Relaxed point defects in ZnAl2GeN4 (I-42m)

Each is one defect in a periodic cell, named by the atoms that it adds and removes. Nearby atoms may have rearranged, and its site needn't be the most stable one. Unless it was free, the lattice is the bulk crystal's, which may come from another functional.

Al in place of one Zn atom (Al41Ge20N80Zn19, charge +1), relaxed in r2SCAN:
160
Lattice="8.923 4.4615 -8.7258 4.4615 -8.923 -8.7258 -4.4615 8.923 -8.7258" pbc="T T T"
N 7.877 3.417 -22.956
Zn 6.686 2.229 -21.808
Zn 6.691 6.693 -21.803
N 7.877 1.05 -20.667
N 5.504 3.412 -20.663
N 7.874 5.508 -20.662
N 5.504 7.877 -20.666
Al 6.694 0 -19.633
Al 4.46 2.224 -19.631
Al 8.924 2.231 -19.628
Al 6.69 4.458 -19.627
Al 4.459 6.69 -19.632
Al 6.692 8.919 -19.635
N 7.743 -1.183 -18.596
N 5.644 1.181 -18.598
N 10.112 1.184 -18.595
N 3.252 3.253 -18.6
N 7.74 3.276 -18.596
N 5.638 5.64 -18.596
N 5.641 10.11 -18.6
Ge 11.159 -2.235 -17.467
Ge 6.696 2.226 -17.452
Zn 4.455 4.451 -17.453
Ge 6.687 6.69 -17.451
Zn 4.46 8.916 -17.453
Zn 4.469 0 -17.45
Zn 8.935 -0.006 -17.45
Ge 2.226 2.226 -17.436
N 12.273 -3.35 -16.371
N 1.112 -1.109 -16.371
N 7.74 -3.275 -16.303
N 5.644 -1.185 -16.303
N 10.132 -1.209 -16.302
N 3.275 1.18 -16.303
N 7.745 1.177 -16.307
N 1.181 3.276 -16.303
N 5.645 3.274 -16.308
N 3.278 5.643 -16.307
N 7.737 5.646 -16.307
N 5.642 7.742 -16.305
N 3.282 10.111 -16.303
Al 11.152 -4.471 -15.259
Al 4.46 -2.225 -15.267
Al 8.925 -2.235 -15.268
Al 2.233 0.012 -15.258
Al 6.696 -0.002 -15.271
Al 0.011 2.233 -15.259
Al 4.467 2.232 -15.268
Al 8.927 2.228 -15.276
Al 2.235 4.465 -15.265
Al 6.691 4.462 -15.275
Al 4.46 6.692 -15.27
Al 2.227 8.922 -15.266
Al 6.685 8.926 -15.271
Al 4.451 11.154 -15.259
N 5.505 -3.413 -14.234
N 9.982 -3.415 -14.239
N 3.403 -1.045 -14.239
N 7.881 -1.047 -14.234
N 1.046 1.047 -14.229
N 5.508 1.043 -14.237
N 9.974 1.043 -14.24
N -1.048 3.4 -14.241
N 3.42 3.414 -14.232
N 7.877 3.412 -14.242
N 1.046 5.507 -14.235
N 5.511 5.509 -14.236
N 3.416 7.88 -14.235
N 1.043 9.972 -14.232
N 5.51 9.986 -14.241
Ge 4.46 -4.463 -13.089
Ge 8.925 -4.463 -13.088
Zn 2.232 -2.23 -13.076
Zn 6.693 -2.23 -13.088
Ge 0 0 -13.074
Ge 4.46 0.003 -13.087
Ge 8.926 0.003 -13.09
Zn 2.238 2.235 -13.081
Zn 6.693 2.23 -13.1
Ge 0.002 4.457 -13.09
Ge 4.468 4.464 -13.087
Zn 2.231 6.694 -13.088
Zn 6.689 6.701 -13.095
Ge -0.006 8.922 -13.087
Ge 4.46 8.93 -13.09
N 5.508 -5.52 -11.938
N 3.419 -3.414 -11.94
N 7.875 -3.418 -11.943
N 1.05 -1.045 -11.935
N 5.51 -1.042 -11.943
N 3.42 1.051 -11.936
N 7.877 1.06 -11.938
N 1.047 3.413 -11.941
N 5.524 3.414 -11.936
N -1.048 5.505 -11.945
N 3.417 5.508 -11.942
N 7.878 5.509 -11.947
N 1.045 7.878 -11.942
N 5.51 7.882 -11.945
N -1.062 9.972 -11.936
Al 4.451 -6.689 -10.918
Al 2.231 -4.455 -10.909
Al 6.688 -4.462 -10.91
Al 4.465 -2.227 -10.906
Al 2.234 0.005 -10.901
Al 6.697 0.002 -10.909
Al -0.001 2.233 -10.902
Al 4.464 2.239 -10.905
Al 8.934 2.23 -10.918
Al 2.23 4.464 -10.906
Al 6.692 4.473 -10.918
Al 0.002 6.689 -10.912
Al 4.46 6.697 -10.912
Al -2.23 8.913 -10.918
N 3.283 -5.647 -9.874
N 5.647 -3.278 -9.873
N 3.285 -1.177 -9.87
N 7.738 -1.182 -9.874
N 1.184 1.187 -9.869
N 5.671 1.21 -9.874
N -1.188 3.279 -9.869
N 3.279 3.282 -9.872
N 1.18 5.647 -9.87
N 5.648 5.643 -9.874
N -1.186 7.744 -9.874
N 5.573 -7.81 -9.806
N 7.813 3.351 -9.806
Al 4.462 -8.922 -8.726
Zn 4.463 -4.452 -8.727
Ge 2.237 -2.227 -8.725
Ge 6.692 -2.23 -8.725
Zn 0 0.001 -8.726
Zn 4.468 0.012 -8.727
Ge 2.228 2.237 -8.725
Ge 6.698 2.237 -8.71
Zn -0.012 4.47 -8.724
Zn 4.454 4.464 -8.724
Ge -2.236 6.698 -8.741
Ge 2.231 6.693 -8.726
N 3.281 -3.278 -7.579
N 1.186 -1.183 -7.581
N 5.646 -1.179 -7.581
N 3.278 1.189 -7.582
N 1.178 3.286 -7.581
N 5.648 3.283 -7.577
N -1.209 5.673 -7.576
Al 2.239 -4.463 -6.545
Al 4.463 -2.229 -6.544
Al 2.232 0.002 -6.549
Al -0.004 2.234 -6.55
Al 4.456 2.231 -6.542
Al 2.228 4.465 -6.545
N 3.413 -1.046 -5.51
N 1.046 1.05 -5.515
N -1.05 3.421 -5.514
N 3.415 3.419 -5.511
Zn 2.234 -2.237 -4.369
Ge 0 0 -4.377
Zn 2.231 2.233 -4.374
N 1.045 -1.046 -3.221

Ge in place of one Al atom (Al39Ge21N80Zn20, charge +1), relaxed in r2SCAN:
160
Lattice="8.923 4.4615 -8.7258 4.4615 -8.923 -8.7258 -4.4615 8.923 -8.7258" pbc="T T T"
N 7.879 3.419 -22.962
Zn 6.684 2.227 -21.812
Ge 8.903 4.449 -21.793
Zn 6.667 6.679 -21.789
N 7.875 1.049 -20.67
N 5.506 3.417 -20.666
N 7.872 5.513 -20.664
N 5.508 7.875 -20.668
Al 6.692 0.001 -19.633
Al 4.462 2.23 -19.632
Al 8.921 2.231 -19.633
Al 6.685 4.459 -19.623
Al 4.458 6.691 -19.628
Al 6.689 8.92 -19.629
N 7.74 -1.184 -18.597
N 5.644 1.185 -18.596
N 10.109 1.187 -18.6
N 3.272 3.281 -18.59
N 7.742 3.279 -18.598
N 5.642 5.645 -18.595
N 5.645 10.106 -18.599
Ge 11.141 -2.211 -17.471
Zn 4.467 -0.002 -17.454
Zn 8.918 0.006 -17.459
Ge 2.243 2.21 -17.471
Ge 6.695 2.23 -17.45
Zn 4.463 8.921 -17.453
Zn 4.466 4.461 -17.444
Ge 6.691 6.691 -17.448
N 7.739 -3.276 -16.306
N 12.21 -3.278 -16.308
N 1.181 -1.182 -16.303
N 5.642 -1.183 -16.303
N 10.111 -1.186 -16.304
N 3.273 1.188 -16.302
N 7.743 1.183 -16.304
N 1.174 3.278 -16.308
N 5.647 3.277 -16.303
N 3.273 5.641 -16.304
N 7.74 5.646 -16.304
N 5.643 7.738 -16.304
N 3.278 10.106 -16.304
Al 11.139 -4.477 -15.254
Al 4.46 -2.232 -15.27
Al 8.916 -2.231 -15.27
Al 2.245 -0.015 -15.284
Al 6.693 0 -15.272
Al 11.138 0.015 -15.285
Ge 0 2.231 -15.27
Al 4.469 2.232 -15.269
Al 8.925 2.232 -15.27
Al 2.246 4.477 -15.254
Al 6.696 4.461 -15.269
Al 4.464 6.692 -15.269
Al 2.231 8.923 -15.268
Al 6.691 8.921 -15.269
Al 4.462 11.146 -15.269
N 5.507 -3.412 -14.235
N 9.972 -3.412 -14.236
N 3.408 -1.043 -14.232
N 7.876 -1.047 -14.236
N 5.508 1.046 -14.236
N 9.976 1.043 -14.232
N 1.048 1.057 -14.23
N -1.047 3.406 -14.231
N 3.414 3.414 -14.236
N 7.878 3.412 -14.235
N 1.044 5.504 -14.235
N 5.51 5.507 -14.234
N 3.414 7.873 -14.235
N 1.047 9.973 -14.237
N 5.508 9.969 -14.233
Ge 4.462 -4.461 -13.091
Ge 8.918 -4.462 -13.085
Zn 2.231 -2.237 -13.088
Zn 6.69 -2.23 -13.089
Ge 4.464 0 -13.088
Ge 8.92 -0.001 -13.088
Zn 2.259 2.247 -13.064
Zn 6.692 2.231 -13.092
Ge 0.02 4.474 -13.067
Ge 4.467 4.464 -13.085
Zn 2.236 6.698 -13.082
Zn 6.694 6.695 -13.088
Ge 0 8.926 -13.088
Ge 4.46 8.92 -13.087
N 5.51 -5.508 -11.943
N 3.417 -3.413 -11.942
N 7.873 -3.414 -11.94
N 1.05 -1.04 -11.947
N 5.508 -1.046 -11.942
N 3.415 1.048 -11.943
N 7.875 1.046 -11.943
N 1.051 3.409 -11.938
N 5.51 3.414 -11.941
N -1.05 5.502 -11.947
N 3.416 5.507 -11.939
N 7.876 5.507 -11.942
N 1.046 7.876 -11.943
N 5.509 7.875 -11.939
N -1.049 9.973 -11.941
Al 4.462 -6.693 -10.918
Al 2.229 -4.455 -10.915
Al 6.689 -4.459 -10.909
Al 4.461 -2.227 -10.909
Al 2.234 0.004 -10.902
Al 6.692 0 -10.907
Al 0 2.23 -10.895
Al 4.465 2.231 -10.903
Al 8.923 2.228 -10.911
Al 2.237 4.464 -10.897
Al 6.695 4.459 -10.91
Al 0.001 6.694 -10.906
Al 4.46 6.693 -10.906
Al -2.229 8.918 -10.915
N 5.64 -7.744 -9.873
N 3.282 -5.643 -9.875
N 5.644 -3.278 -9.87
N 3.28 -1.181 -9.871
N 7.737 -1.184 -9.871
N 1.185 1.184 -9.87
N 5.646 1.184 -9.87
N -1.186 3.277 -9.871
N 3.28 3.277 -9.87
N 7.739 3.276 -9.872
N 1.181 5.644 -9.872
N 5.651 5.642 -9.865
N -1.185 7.739 -9.873
Zn 4.445 -4.438 -8.75
Zn 8.934 4.433 -8.75
Ge 2.23 -2.225 -8.728
Ge 6.691 -2.228 -8.724
Zn 0.001 0.001 -8.721
Zn 4.461 0.004 -8.72
Ge 2.23 2.233 -8.722
Ge 6.694 2.227 -8.724
Zn -0.004 4.463 -8.724
Zn 4.457 4.459 -8.721
Ge -2.23 6.689 -8.728
Ge 2.228 6.694 -8.725
N 3.28 -3.28 -7.578
N 1.187 -1.184 -7.577
N 5.645 -1.184 -7.577
N 3.278 1.187 -7.577
N 1.182 3.28 -7.579
N 5.65 3.282 -7.58
N -1.188 5.647 -7.577
Al 4.46 -2.224 -6.543
Al 2.232 0.003 -6.543
Al 0 2.232 -6.544
Al 4.46 2.233 -6.544
Al 2.227 4.464 -6.545
N 3.415 -1.046 -5.507
N 1.047 1.048 -5.51
N -1.047 3.415 -5.509
N 3.415 3.42 -5.512
Zn 2.229 -2.226 -4.362
Ge 0.001 0 -4.366
Zn 2.232 2.232 -4.369
N 1.045 -1.048 -3.217

Al in place of one Ge atom (Al41Ge19N80Zn20, charge -1), relaxed in r2SCAN:
160
Lattice="8.923 4.4615 -8.7258 4.4615 -8.923 -8.7258 -4.4615 8.923 -8.7258" pbc="T T T"
N 7.88 3.418 -22.97
Zn 6.719 2.258 -21.832
Zn 6.72 6.666 -21.797
N 7.877 1.048 -20.664
N 5.509 3.416 -20.664
N 7.879 5.504 -20.659
N 5.508 7.876 -20.667
Al 6.696 0.006 -19.636
Al 4.468 2.235 -19.635
Al 8.937 2.252 -19.647
Al 6.713 4.476 -19.646
Al 4.465 6.689 -19.632
N 7.738 -1.184 -18.599
N 5.645 1.182 -18.598
N 10.104 1.179 -18.591
N 3.279 3.278 -18.6
N 7.737 3.276 -18.591
N 5.639 5.642 -18.589
N 5.647 10.107 -18.602
Zn 8.924 0 -17.454
Ge 2.231 2.231 -17.45
Ge 6.694 2.232 -17.453
Ge 6.692 6.693 -17.453
Zn 4.464 8.924 -17.454
Ge 11.155 -2.233 -17.45
Zn 0 0 -17.446
Zn 4.461 0.001 -17.449
Zn 4.462 4.458 -17.449
N 7.739 -3.277 -16.304
N 12.199 -3.276 -16.312
N 1.185 -1.186 -16.312
N 5.645 -1.185 -16.305
N 10.105 -1.184 -16.306
N 3.282 1.181 -16.312
N 7.738 1.182 -16.302
N 1.18 3.284 -16.314
N 5.646 3.276 -16.301
N 3.277 5.646 -16.303
N 7.739 5.646 -16.302
N 5.644 7.74 -16.303
N 3.281 10.101 -16.314
Al 11.176 -4.476 -15.257
Al 4.455 -2.227 -15.268
Al 8.929 -2.235 -15.268
Al 2.209 0.015 -15.257
Al 6.691 -0.001 -15.269
Al 0.015 2.21 -15.257
Al 4.457 2.228 -15.271
Al 8.924 2.228 -15.271
Al 2.227 4.457 -15.271
Al 6.691 4.462 -15.27
Al 4.461 6.694 -15.269
Al 2.234 8.927 -15.271
Al 6.688 8.929 -15.268
Al 4.447 11.174 -15.257
N 5.508 -3.413 -14.236
N 9.971 -3.415 -14.239
N 3.413 -1.046 -14.239
N 7.877 -1.048 -14.236
N 1.043 1.043 -14.245
N 5.506 1.046 -14.236
N 9.97 1.044 -14.236
N -1.046 3.414 -14.239
N 3.414 3.415 -14.236
N 7.876 3.414 -14.235
N 1.048 5.507 -14.234
N 5.509 5.51 -14.233
N 3.414 7.877 -14.234
N 1.047 9.97 -14.236
N 5.507 9.971 -14.239
Ge 4.459 -4.457 -13.087
Ge 8.933 -4.462 -13.089
Zn 2.203 -2.204 -13.071
Zn 6.692 -2.231 -13.088
Al 0 0 -13.089
Ge 4.451 0 -13.089
Ge 8.925 -0.004 -13.087
Zn 2.204 2.203 -13.107
Zn 6.687 2.23 -13.092
Ge 0 4.452 -13.089
Ge 4.457 4.459 -13.09
Zn 2.231 6.693 -13.09
Zn 6.691 6.698 -13.086
Ge 0.004 8.925 -13.091
Ge 4.461 8.933 -13.089
N 5.51 -5.509 -11.944
N 3.414 -3.414 -11.941
N 7.877 -3.414 -11.944
N 1.043 -1.043 -11.932
N 5.507 -1.048 -11.943
N 3.413 1.045 -11.939
N 7.874 1.047 -11.944
N 1.046 3.414 -11.939
N 5.505 3.414 -11.942
N -1.046 5.506 -11.941
N 3.413 5.508 -11.941
N 7.875 5.508 -11.942
N 1.048 7.877 -11.941
N 5.507 7.878 -11.941
N -1.045 9.97 -11.942
Al 4.462 -6.691 -10.908
Al 2.228 -4.457 -10.906
Al 6.694 -4.461 -10.909
Al 4.457 -2.228 -10.906
Al 2.21 -0.015 -10.92
Al 6.69 -0.001 -10.909
Al -0.015 2.209 -10.921
Al 4.455 2.226 -10.909
Al 8.922 2.229 -10.908
Al -2.228 4.456 -10.906
Al 2.226 4.456 -10.91
Al 6.69 4.46 -10.907
Al 0 6.691 -10.909
Al 4.46 6.693 -10.908
Al -2.229 8.924 -10.907
N 5.646 -7.739 -9.875
N 3.276 -5.646 -9.876
N 5.646 -3.277 -9.875
N 3.284 -1.181 -9.863
N 7.739 -1.185 -9.875
N 1.186 1.185 -9.866
N 5.644 1.183 -9.875
N -1.181 3.282 -9.865
N 3.277 3.279 -9.872
N 7.739 3.277 -9.875
N 1.185 5.645 -9.873
N 5.643 5.646 -9.875
N -1.182 7.739 -9.875
Zn 4.458 -4.463 -8.728
Ge 2.232 -2.231 -8.727
Ge 6.692 -2.231 -8.726
Zn 0 0 -8.732
Zn 4.46 0.003 -8.724
Ge 2.228 2.229 -8.728
Ge 6.692 2.23 -8.725
Zn -0.002 4.461 -8.729
Zn 4.461 4.46 -8.723
Ge -2.232 6.695 -8.724
Ge 2.23 6.692 -8.726
N 3.278 -3.279 -7.577
N 1.184 -1.184 -7.576
N 5.646 -1.184 -7.577
N 3.277 1.186 -7.575
N 1.184 3.28 -7.577
N 5.641 3.28 -7.587
N -1.183 5.645 -7.58
Al 2.235 -4.468 -6.543
Al 4.462 -2.233 -6.543
Al 2.232 -0.001 -6.544
Al -0.001 2.233 -6.545
Al 4.466 2.233 -6.546
Al 2.232 4.462 -6.543
N 3.414 -1.049 -5.508
N 1.047 1.048 -5.509
N -1.047 3.417 -5.509
N 3.416 3.416 -5.511
Zn 2.232 -2.237 -4.36
Ge 0 0 -4.363
Zn 2.237 2.232 -4.366
N 1.047 -1.047 -3.216

Zn in place of one Al atom (Al39Ge20N80Zn21, charge -1), relaxed in r2SCAN:
160
Lattice="8.923 4.4615 -8.7258 4.4615 -8.923 -8.7258 -4.4615 8.923 -8.7258" pbc="T T T"
N 7.875 3.41 -22.961
Zn 6.696 2.231 -21.825
Zn 6.697 6.697 -21.811
N 7.873 1.047 -20.666
N 5.515 3.41 -20.675
N 7.879 5.501 -20.665
N 5.495 7.885 -20.654
Al 6.692 0 -19.634
Al 11.154 -0.004 -19.628
Al 4.468 2.228 -19.644
Al 8.92 2.223 -19.622
Al 6.695 4.462 -19.639
Al 4.459 6.696 -19.633
N 7.738 -1.182 -18.601
N 5.645 1.181 -18.6
N 10.104 1.177 -18.593
N 3.299 3.274 -18.622
N 7.733 3.276 -18.595
N 5.646 5.647 -18.601
N 5.645 10.112 -18.599
Zn 13.38 -4.456 -17.452
Ge 11.146 -2.249 -17.453
Ge 2.236 2.247 -17.452
Ge 6.684 2.232 -17.451
Zn 4.454 4.462 -17.456
Zn 8.92 4.463 -17.457
Ge 6.693 6.696 -17.457
Zn 4.463 8.928 -17.456
Zn 4.46 0.007 -17.442
Zn 8.926 -0.006 -17.447
N 12.13 -3.359 -16.375
N 1.251 3.358 -16.375
N 7.743 -3.282 -16.304
N 1.188 -1.187 -16.31
N 5.652 -1.186 -16.306
N 10.102 -1.184 -16.306
N 3.28 1.183 -16.305
N 7.732 1.184 -16.307
N 5.641 3.282 -16.304
N 7.738 5.648 -16.307
N 3.295 5.666 -16.304
N 5.653 7.748 -16.307
N 3.28 10.108 -16.304
Al 11.149 -4.469 -15.277
Al 4.473 -2.238 -15.272
Al 8.932 -2.234 -15.27
Al 2.237 -0.006 -15.263
Al 6.692 -0.001 -15.268
Al 11.147 0.004 -15.264
Zn -0.001 2.228 -15.266
Al 4.452 2.233 -15.27
Al 8.91 2.236 -15.272
Al 2.235 4.469 -15.278
Al 6.686 4.468 -15.271
Al 4.468 6.705 -15.271
Al 2.231 8.923 -15.274
Al 4.464 11.163 -15.271
N 5.517 -3.423 -14.235
N 9.967 -3.419 -14.231
N 3.434 -1.066 -14.237
N 7.877 -1.05 -14.238
N 1.128 0.976 -14.164
N 5.506 1.048 -14.239
N 9.949 1.063 -14.238
N 3.418 3.42 -14.233
N 7.867 3.422 -14.236
N -1.128 3.484 -14.164
N 1.048 5.513 -14.235
N 5.509 5.518 -14.233
N 3.416 7.883 -14.235
N 1.044 9.962 -14.236
N 5.514 9.975 -14.236
Ge 4.466 -4.462 -13.084
Ge 8.926 -4.464 -13.09
Zn 2.232 -2.224 -13.081
Zn 6.696 -2.232 -13.089
Ge 0.016 -0.008 -13.087
Ge 4.461 -0.003 -13.09
Ge 8.921 0.002 -13.09
Zn 2.226 2.228 -13.092
Zn 6.684 2.232 -13.092
Ge -0.015 4.468 -13.088
Ge 4.458 4.464 -13.091
Ge 8.918 4.462 -13.085
Zn 2.226 6.691 -13.096
Zn 6.692 6.697 -13.083
Ge -0.003 8.914 -13.091
Ge 4.463 8.931 -13.09
N 5.51 -5.512 -11.94
N 3.417 -3.416 -11.939
N 7.88 -3.414 -11.944
N 1.043 -1.069 -11.917
N 5.512 -1.049 -11.945
N 3.426 1.038 -11.93
N 7.87 1.049 -11.946
N 1.044 3.421 -11.94
N 5.503 3.414 -11.945
N -1.044 5.53 -11.918
N 3.407 5.512 -11.949
N 7.873 5.51 -11.939
N 1.049 7.877 -11.941
N 5.505 7.882 -11.945
N -1.045 9.964 -11.946
Al 4.461 -6.693 -10.897
Al 6.699 -4.464 -10.906
Al 4.466 -2.229 -10.908
Al 2.23 -0.007 -10.909
Al 6.691 0 -10.909
Al 0 2.23 -10.92
Al 4.462 2.226 -10.907
Al 8.917 2.229 -10.909
Al -2.23 4.468 -10.909
Al 2.227 4.46 -10.913
Al 6.684 4.462 -10.906
Al 0.002 6.7 -10.897
Al 4.453 6.694 -10.918
Al -2.233 8.927 -10.902
N 5.651 -7.736 -9.875
N 3.269 -5.65 -9.877
N 5.654 -3.267 -9.886
N 3.28 -1.187 -9.87
N 7.74 -1.179 -9.871
N 1.182 1.182 -9.876
N 5.643 1.179 -9.87
N -1.183 3.278 -9.878
N 3.276 3.276 -9.874
N 7.73 3.266 -9.886
N 1.19 5.647 -9.87
N 5.622 5.647 -9.896
N -1.18 7.748 -9.867
Zn 4.463 -4.469 -8.73
Ge 2.229 -2.234 -8.725
Ge 6.694 -2.23 -8.726
Zn 4.46 -0.002 -8.723
Ge 2.228 2.227 -8.73
Ge 6.69 2.229 -8.726
Zn 0.002 4.46 -8.735
Zn 4.468 4.457 -8.728
Ge -2.228 6.696 -8.725
Ge 2.238 6.69 -8.725
N 3.273 -3.276 -7.584
N 1.174 -1.184 -7.582
N 5.643 -1.186 -7.577
N 3.267 1.176 -7.579
N 1.184 3.276 -7.581
N 5.628 3.256 -7.577
N -1.175 5.644 -7.583
Al 4.458 -2.241 -6.546
Al 2.223 -0.007 -6.544
Al -0.001 2.231 -6.545
Al 4.454 2.218 -6.544
Al -2.225 4.468 -6.545
Al 2.236 4.455 -6.545
N 3.409 -1.053 -5.511
N 1.043 1.045 -5.509
N -1.045 3.416 -5.508
N 3.413 3.406 -5.508
Zn 2.227 -2.24 -4.357
Zn 2.23 2.226 -4.36
N 1.044 -1.045 -3.214
